Relaxed surfaces of Hf2Sb (I4/mmm)

Miller indices refer to the conventional cell with roughly a = 4.2 Å, c = 15.4 Å. A slab's termination, or an adsorbate's site, needn't be the most stable one. Unless it was free, the lattice is the bulk crystal's, which may come from another functional.

A (001) slab (8 Hf and 4 Sb atoms), relaxed in r2SCAN:
12
Lattice="4.118 0 0 0 4.118 0 0 0 28.1168" pbc="T T F"
Hf 0 0 7.904
Sb 2.059 2.059 7.863
Hf 2.059 0 10.173
Hf 0 2.059 10.173
Sb 2.059 2.059 12.361
Hf 0 0 12.863
Hf 2.059 2.059 15.254
Sb 0 0 15.756
Hf 2.059 0 17.943
Hf 0 2.059 17.943
Hf 2.059 2.059 20.213
Sb 0 0 20.254

A (112) slab (20 Hf and 10 Sb atoms), relaxed in r2SCAN:
30
Lattice="5.8238 0 0 0 8.2751 0 0 0 27.1009" pbc="T T F"
Sb 0 2.269 7.415
Hf 2.912 2.612 8.091
Hf 1.435 8.035 8.149
Hf 4.389 8.035 8.149
Sb 2.912 5.452 8.417
Hf 0 4.92 8.647
Sb 2.912 1.039 10.403
Hf 0 1.551 10.367
Hf 1.462 6.78 10.827
Hf 4.362 6.78 10.827
Hf 2.912 3.858 11.093
Sb 0 4.247 11.422
Sb 0 8.272 12.987
Hf 2.912 0.421 13.234
Hf 1.456 5.713 13.55
Hf 4.368 5.713 13.55
Hf 0 2.731 13.867
Sb 2.912 3.155 14.114
Sb 2.912 7.18 15.679
Hf 0 7.569 16.008
Hf 1.45 4.647 16.274
Hf 4.374 4.647 16.274
Hf 2.912 1.601 16.734
Sb 0 2.113 16.698
Hf 2.912 6.507 18.454
Sb 0 5.975 18.684
Hf 0 0.539 19.01
Hf 1.477 3.392 18.952
Hf 4.347 3.392 18.952
Sb 2.912 0.883 19.686
